Relaxed structures: K(110) on BaF2(111) (fluorite structure)

The metal film is strained to fit the substrate, and the learned potential PET-MAD placed it. DFT then relaxed the substrate's upper half and the film's two nearest planes, with the rest of the film rigid.

The substrate's slab alone (24 Ba and 48 F atoms), relaxed in r2SCAN+rVV10:
72
Lattice="4.3568 0 0 0 30.185 0 0 0 34.1545" pbc="T T F"
F 0.006 2.515 5.5
F 2.184 6.288 5.5
F 0.006 10.062 5.5
F 2.184 13.835 5.5
F 0.006 17.608 5.5
F 2.184 21.381 5.5
F 0.006 25.154 5.5
F 2.184 28.927 5.5
Ba 2.18 1.257 6.322
Ba 0.002 5.03 6.322
Ba 2.18 8.803 6.322
Ba 0.002 12.577 6.322
Ba 2.18 16.35 6.322
Ba 0.002 20.123 6.322
Ba 2.18 23.896 6.322
Ba 0.002 27.669 6.322
F 0.006 0 7.232
F 2.184 3.773 7.232
F 0.006 7.547 7.232
F 2.184 11.32 7.232
F 0.006 15.093 7.232
F 2.184 18.866 7.232
F 0.006 22.639 7.232
F 2.184 26.412 7.232
F 2.18 1.259 8.972
F 0.002 5.032 8.972
F 2.18 8.805 8.972
F 0.002 12.578 8.972
F 2.18 16.351 8.972
F 0.002 20.124 8.972
F 2.18 23.897 8.972
F 0.002 27.67 8.972
Ba 0 0 9.886
Ba 2.178 3.773 9.886
Ba 0 7.546 9.886
Ba 2.178 11.319 9.886
Ba 0 15.092 9.886
Ba 2.178 18.866 9.886
Ba 0 22.639 9.886
Ba 2.178 26.412 9.886
F 0 2.515 10.805
F 2.179 6.289 10.805
F 0.001 10.059 10.796
F 2.179 13.834 10.799
F 4.356 17.609 10.805
F 2.178 21.38 10.807
F 0 25.153 10.805
F 2.178 28.927 10.805
F 4.355 0.004 12.534
F 2.176 3.78 12.533
F 0 7.545 12.53
F 2.181 11.305 12.522
F 0 15.098 12.526
F 2.175 18.854 12.536
F 4.355 22.633 12.534
F 2.178 26.41 12.534
Ba 4.353 2.522 13.443
Ba 2.177 6.296 13.443
Ba 0.003 10.062 13.427
Ba 2.18 13.822 13.43
Ba 4.352 17.597 13.444
Ba 2.175 21.374 13.445
Ba 4.356 25.151 13.444
Ba 2.176 28.93 13.443
F 0.002 12.569 14.209
F 2.175 1.26 14.272
F 4.355 5.032 14.272
F 2.181 8.803 14.266
F 2.176 16.333 14.279
F 4.354 20.115 14.277
F 2.178 23.889 14.275
F 4.354 27.667 14.269

The strained film alone (28 K atoms), relaxed in r2SCAN+rVV10:
28
Lattice="4.3568 0 0 0 30.185 0 0 0 34.1545" pbc="T T F"
K 4.345 27.75 17.093
K 2.002 1.722 17.198
K 4.307 5.947 17.232
K 2.415 10.325 17.232
K 1.954 15.009 17.236
K 0.078 19.368 17.245
K 2.373 23.595 17.198
K 0.016 12.7 20.866
K 2.373 4.086 21.036
K 0.823 8.351 21.015
K 3.479 17.048 21.025
K 1.978 21.317 21.045
K 0.569 25.619 21.011
K 3.84 29.978 21.014
K 0.907 1.984 24.846
K 4.019 6.296 24.846
K 2.774 10.608 24.846
K 1.529 14.92 24.846
K 0.285 19.233 24.846
K 3.397 23.545 24.846
K 2.152 27.857 24.846
K 2.463 4.14 28.594
K 1.218 8.452 28.594
K 4.33 12.764 28.594
K 3.085 17.077 28.594
K 1.841 21.389 28.594
K 0.596 25.701 28.594
K 3.708 30.013 28.594

The substrate's slab alone (24 Ba and 48 F atoms), relaxed in r2SCAN+rVV10:
72
Lattice="4.3568 0 0 0 30.185 0 0 0 34.1545" pbc="T T F"
F 0.006 2.515 5.5
F 2.184 6.288 5.5
F 0.006 10.062 5.5
F 2.184 13.835 5.5
F 0.006 17.608 5.5
F 2.184 21.381 5.5
F 0.006 25.154 5.5
F 2.184 28.927 5.5
Ba 2.18 1.257 6.322
Ba 0.002 5.03 6.322
Ba 2.18 8.803 6.322
Ba 0.002 12.577 6.322
Ba 2.18 16.35 6.322
Ba 0.002 20.123 6.322
Ba 2.18 23.896 6.322
Ba 0.002 27.669 6.322
F 0.006 0 7.232
F 2.184 3.773 7.232
F 0.006 7.547 7.232
F 2.184 11.32 7.232
F 0.006 15.093 7.232
F 2.184 18.866 7.232
F 0.006 22.639 7.232
F 2.184 26.412 7.232
F 2.18 1.259 8.972
F 0.002 5.032 8.972
F 2.18 8.805 8.972
F 0.002 12.578 8.972
F 2.18 16.351 8.972
F 0.002 20.124 8.972
F 2.18 23.897 8.972
F 0.002 27.67 8.972
Ba 0 0 9.886
Ba 2.178 3.773 9.886
Ba 0 7.546 9.886
Ba 2.178 11.319 9.886
Ba 0 15.092 9.886
Ba 2.178 18.866 9.886
Ba 0 22.639 9.886
Ba 2.178 26.412 9.886
F 0.004 2.516 10.798
F 2.182 6.289 10.798
F 0.004 10.063 10.798
F 2.182 13.836 10.798
F 0.004 17.609 10.798
F 2.182 21.382 10.798
F 0.004 25.155 10.798
F 2.182 28.928 10.798
F 0.005 -0.002 12.54
F 2.184 3.771 12.54
F 0.005 7.544 12.54
F 2.184 11.317 12.54
F 0.005 15.09 12.54
F 2.184 18.863 12.54
F 0.005 22.636 12.54
F 2.184 26.41 12.54
Ba 0.003 2.513 13.449
Ba 2.181 6.286 13.449
Ba 0.003 10.059 13.449
Ba 2.181 13.832 13.449
Ba 0.003 17.605 13.449
Ba 2.181 21.379 13.449
Ba 0.003 25.152 13.449
Ba 2.181 28.925 13.449
F 2.184 1.255 14.268
F 0.005 5.028 14.268
F 2.184 8.802 14.268
F 0.005 12.575 14.268
F 2.184 16.348 14.268
F 0.005 20.121 14.268
F 2.184 23.894 14.268
F 0.005 27.667 14.268

The strained film alone (28 K atoms), relaxed in r2SCAN+rVV10:
28
Lattice="4.3568 0 0 0 30.185 0 0 0 34.1545" pbc="T T F"
K 0.754 2.239 16.476
K 3.866 6.551 16.476
K 2.621 10.863 16.476
K 1.376 15.175 16.476
K 0.131 19.487 16.476
K 3.243 23.799 16.476
K 1.999 28.112 16.476
K 3.554 0.083 20.225
K 2.31 4.395 20.225
K 1.065 8.707 20.225
K 4.177 13.019 20.225
K 2.932 17.331 20.225
K 1.687 21.643 20.225
K 0.443 25.956 20.225
K 0.754 2.239 23.973
K 3.866 6.551 23.973
K 2.621 10.863 23.973
K 1.376 15.175 23.973
K 0.131 19.487 23.973
K 3.243 23.799 23.973
K 1.999 28.112 23.973
K 3.554 0.083 27.722
K 2.31 4.395 27.722
K 1.065 8.707 27.722
K 4.177 13.019 27.722
K 2.932 17.331 27.722
K 1.687 21.643 27.722
K 0.443 25.956 27.722
